Relaxed surfaces of Nd3TaO7 (C2221)

Miller indices refer to the conventional cell with roughly a = 7.6 Å, b = 10.8 Å, c = 7.7 Å. A slab's termination, or an adsorbate's site, needn't be the most stable one. Unless it was free, the lattice is the bulk crystal's, which may come from another functional.

A (011) slab (24 Nd, 56 O and 8 Ta atoms), relaxed in r2SCAN:
88
Lattice="7.7667 0 0 0 13.2946 0 0 0 27.3182" pbc="T T F"
O 7.753 2.673 7.816
O 1.488 5.348 8.08
O 6.205 5.398 8.174
O 5.357 12.178 8.21
O 3.838 2.313 8.376
O 0.071 8.877 8.49
O 3.082 9.567 8.567
O 2.458 12.327 8.553
Nd 5.876 1.312 8.756
Ta 0.013 4.335 8.772
Nd 1.803 1.378 8.87
Nd 1.828 7.529 8.974
Nd 7.431 11.127 8.971
Ta 3.888 11.188 8.997
Nd 4.168 4.467 9.089
Nd 6.059 7.631 9.233
O 7.692 0.141 9.643
O 3.924 6.779 9.744
O 5.524 9.972 9.665
O 6.194 3.409 9.888
O 1.261 3.461 10.053
O 7.757 6.059 10.183
O 3.716 11.51 10.917
O 5.176 0.865 10.996
O 2.314 0.969 11.16
O 7.762 11.04 11.273
O 3.906 4.366 11.405
O 1.565 7.859 11.375
O 6.362 7.879 11.585
Nd 0.236 0.015 12.018
Ta 7.763 6.571 12.024
Nd 5.651 10.138 12.002
Ta 3.824 0.035 12.096
Nd 5.71 3.087 12.13
Nd 3.63 6.707 12.089
Nd 1.985 10.077 12.085
Nd 2.045 3.227 12.222
O 6.491 5.302 12.667
O 1.569 5.532 12.702
O 0.008 2.235 12.848
O 3.838 8.986 12.849
O 2.304 12.349 12.986
O 5.201 12.301 13.051
O 3.895 1.566 13.292
O 0.012 7.29 14.027
O 6.187 9.802 14.332
O 1.318 9.85 14.267
O 3.891 6.621 14.47
O 7.721 13.165 14.469
O 5.452 3.324 14.616
O 2.608 3.554 14.651
Nd 5.928 5.629 15.096
Nd 7.514 2.149 15.23
Nd 1.827 5.77 15.188
Ta 7.708 8.821 15.223
Nd 5.868 12.074 15.234
Ta 3.879 2.286 15.294
Nd 4.119 8.841 15.3
Nd 1.767 12.013 15.317
O 2.479 0.977 15.734
O 5.448 0.997 15.943
O 0.022 4.49 15.913
O 3.879 11.111 16.046
O 6.198 7.888 16.159
O 1.293 7.992 16.322
O 7.6 10.641 16.401
O 3.874 2.798 17.135
O 5.144 5.395 17.265
O 2.311 5.447 17.43
O 0.041 2.077 17.574
O 3.809 8.716 17.675
O 1.641 12.179 17.653
Nd 2.176 1.226 18.085
Nd 0.285 4.389 18.229
Nd 5.711 1.328 18.345
Ta 0.004 10.963 18.321
Nd 3.548 11.024 18.347
Nd 5.687 7.478 18.448
Ta 3.896 4.521 18.547
Nd 1.993 7.545 18.563
O 6.342 9.824 18.765
O 6.965 12.584 18.752
O 3.954 13.274 18.829
O 7.722 6.543 18.942
O 2.321 3.459 19.144
O 1.474 9.973 19.108
O 5.372 3.509 19.239
O 3.87 6.183 19.502

A (110) slab (12 Nd, 28 O and 4 Ta atoms), relaxed in r2SCAN with the first 18 atoms held:
44
Lattice="6.6769 0 0 0 7.6643 0 0 0 28.0295" pbc="T T F"
O 2.525 3.528 11.759
Ta 4.425 0 12.071
Nd 0.834 1.849 12.072
Ta 4.412 3.832 12.052
Nd 1.326 5.681 12.052
O 3.906 5.748 12.429
O 6.312 7.361 12.365
O 6.38 4.002 12.557
O 4.093 0.304 13.952
O 4.252 3.662 14.078
O 1.145 1.916 14.402
O 1.209 5.748 14.357
Nd 6.525 3.832 15.009
Nd 3.428 5.816 14.992
Nd 0.152 0 15.433
Nd 3.249 1.983 15.45
O 5.532 5.748 16.04
O 5.468 1.916 16.085
O 6.5 3.778 7.909
O 3.256 5.708 8.064
O 3.294 1.946 8.23
Nd 1.962 3.824 8.713
Nd 5.46 5.666 8.651
Nd 5.353 2.168 9.135
Nd 2.438 7.655 9.171
O 0.852 1.745 9.746
O 0.921 5.817 9.754
O 4.662 7.509 10.029
O 4.717 4.171 10.176
O 2.486 0.181 11.591
O 4.913 1.939 11.694
O 2.295 4.1 16.307
O 2.405 7.528 16.293
O 0.197 0.117 17.777
O 2.85 1.974 17.884
Ta 2.271 3.903 18.143
Ta 2.238 0.036 18.444
Nd 5.359 1.818 18.374
O 0.395 3.493 18.438
Nd 5.837 5.74 18.364
O 1.766 5.735 18.606
O 4.106 4.108 18.719
O 4.167 7.383 18.735
O 1.611 0.678 19.968
